Relaxed structures: Pm-3m LuPd(110) on I4/mmm Ca4Sb2O(001)

4 cells of LuPd(110) on 3 of Ca4Sb2O(001), with [001] along [1-10]; the film is strained by +3.4% and −2.6% in the plane and −0.1% along its normal. The learned potential PET-MAD placed the film on the substrate, for up to three pairs of terminations. DFT then relaxed up to 6 Å on each side of the interface, with the rest of the substrate held and the rest of the film rigid, and the same atoms of each slab alone.

The interface (36 Ca, 20 Lu, 9 O, 20 Pd and 18 Sb atoms), relaxed in r2SCAN+rVV10:
103
Lattice="4.679 4.679 0 -9.358 4.679 0 0 0 48" pbc="T T F"
Ca 0 0 7.264
Ca -4.679 4.679 7.264
Ca 0 4.679 7.264
Sb -2.343 2.341 7.5
Sb 2.336 2.341 7.5
Sb -2.343 7.02 7.5
O -4.679 4.677 9.733
O 0 4.677 9.733
O -4.679 9.356 9.733
Ca -4.678 2.338 9.79
Ca 0.001 2.338 9.79
Ca -7.02 4.676 9.789
Ca -2.341 4.676 9.789
Ca 2.338 4.676 9.789
Ca -4.678 7.017 9.79
Sb -2.34 2.34 12.057
Sb 2.34 2.339 12.057
Sb -2.34 7.018 12.057
Ca 0 0 12.479
Ca -4.679 4.679 12.479
Ca 0 4.679 12.479
Ca -2.34 2.34 15.233
Ca 2.34 2.339 15.233
Ca -2.34 7.018 15.233
Sb 0 0 15.655
Sb -4.679 4.679 15.655
Sb 0 4.679 15.655
Ca -4.679 2.34 17.92
O -2.34 2.34 17.92
Ca 0 2.339 17.92
O 2.34 2.339 17.92
Ca -7.019 4.679 17.92
Ca -2.34 4.679 17.92
Ca 2.339 4.679 17.92
Ca -4.679 7.018 17.92
O -2.34 7.018 17.92
Sb 0 0 20.184
Sb -4.679 4.679 20.184
Sb 0 4.679 20.184
Ca -2.34 2.34 20.606
Ca 2.34 2.339 20.606
Ca -2.34 7.018 20.606
Ca 0 0 23.36
Ca -4.679 4.679 23.36
Ca 0 4.679 23.36
Sb -2.34 2.34 23.782
Sb 2.34 2.339 23.782
Sb -2.34 7.018 23.782
O -0.002 0.004 25.951
Ca -7.044 4.705 26.011
O -4.674 4.676 26.025
Ca -2.333 4.676 25.968
O -0.02 4.701 26.01
Ca -4.705 7.046 26.011
Ca 0.005 7.015 25.969
Ca -0.001 2.34 26.078
Ca 2.341 4.681 26.078
Sb -2.377 7.06 28.284
Sb -2.295 2.299 28.409
Sb 2.286 2.393 28.4
Ca -4.616 4.619 28.45
Ca -0.171 4.857 28.579
Ca -4.596 9.275 28.699
Lu -0.245 2.58 31.216
Pd -3.228 3.244 31.193
Lu 2.114 4.936 31.221
Pd -6.597 6.617 31.18
Lu -6.17 3.772 31.281
Lu -3.745 6.172 31.277
Pd -0.793 5.489 31.42
Pd -4.385 9.077 31.521
Pd -1.444 1.461 33.54
Pd 0.914 3.779 33.545
Pd -4.962 4.979 33.537
Lu -2.028 4.35 33.591
Lu -7.853 5.58 33.644
Lu 0.341 6.726 33.589
Pd -2.603 7.296 33.6
Lu -5.559 7.867 33.643
Lu -0.265 2.62 35.982
Pd -3.189 3.205 35.982
Lu -6.114 3.79 35.982
Lu 2.074 4.959 35.982
Pd -0.85 5.544 35.982
Lu -3.774 6.129 35.982
Pd -6.699 6.714 35.982
Pd -4.359 9.054 35.982
Lu -2.019 4.374 38.337
Lu -7.868 5.544 38.337
Lu 0.321 6.713 38.337
Lu -5.528 7.883 38.337
Pd -1.432 1.45 38.448
Pd 0.907 3.79 38.448
Pd -4.941 4.959 38.448
Pd -2.602 7.299 38.448
Pd -3.188 3.209 40.569
Pd -0.848 5.548 40.569
Pd -6.697 6.718 40.569
Pd -4.358 9.057 40.569
Lu -0.257 2.621 40.769
Lu -6.106 3.791 40.769
Lu 2.082 4.961 40.769
Lu -3.766 6.131 40.769

The strained slab of Pm-3m LuPd(110) alone (20 Lu and 20 Pd atoms), relaxed in r2SCAN+rVV10:
40
Lattice="4.679 4.679 0 -9.358 4.679 0 0 0 23.04" pbc="T T F"
Lu -0.293 2.656 6.774
Lu -6.141 3.826 6.774
Lu 2.047 4.996 6.774
Lu -3.802 6.166 6.774
Pd -3.22 3.243 6.956
Pd -0.88 5.582 6.956
Pd -6.729 6.752 6.956
Pd -4.39 9.091 6.956
Pd -1.464 1.486 9.077
Pd 0.876 3.825 9.077
Pd -4.973 4.995 9.077
Pd -2.634 7.334 9.077
Lu -2.049 4.41 9.156
Lu -7.898 5.58 9.156
Lu 0.29 6.749 9.156
Lu -5.559 7.919 9.156
Lu -0.295 2.656 11.518
Pd -3.22 3.241 11.518
Lu -6.144 3.826 11.518
Lu 2.044 4.996 11.518
Pd -0.88 5.581 11.518
Lu -3.805 6.165 11.518
Pd -6.729 6.75 11.518
Pd -4.389 9.09 11.518
Lu -2.049 4.41 13.874
Lu -7.898 5.58 13.874
Lu 0.29 6.75 13.874
Lu -5.558 7.919 13.874
Pd -1.462 1.486 13.985
Pd 0.877 3.826 13.985
Pd -4.972 4.996 13.985
Pd -2.632 7.335 13.985
Pd -3.218 3.245 16.106
Pd -0.879 5.584 16.106
Pd -6.728 6.754 16.106
Pd -4.388 9.094 16.106
Lu -0.287 2.658 16.306
Lu -6.136 3.828 16.306
Lu 2.052 4.997 16.306
Lu -3.797 6.167 16.306
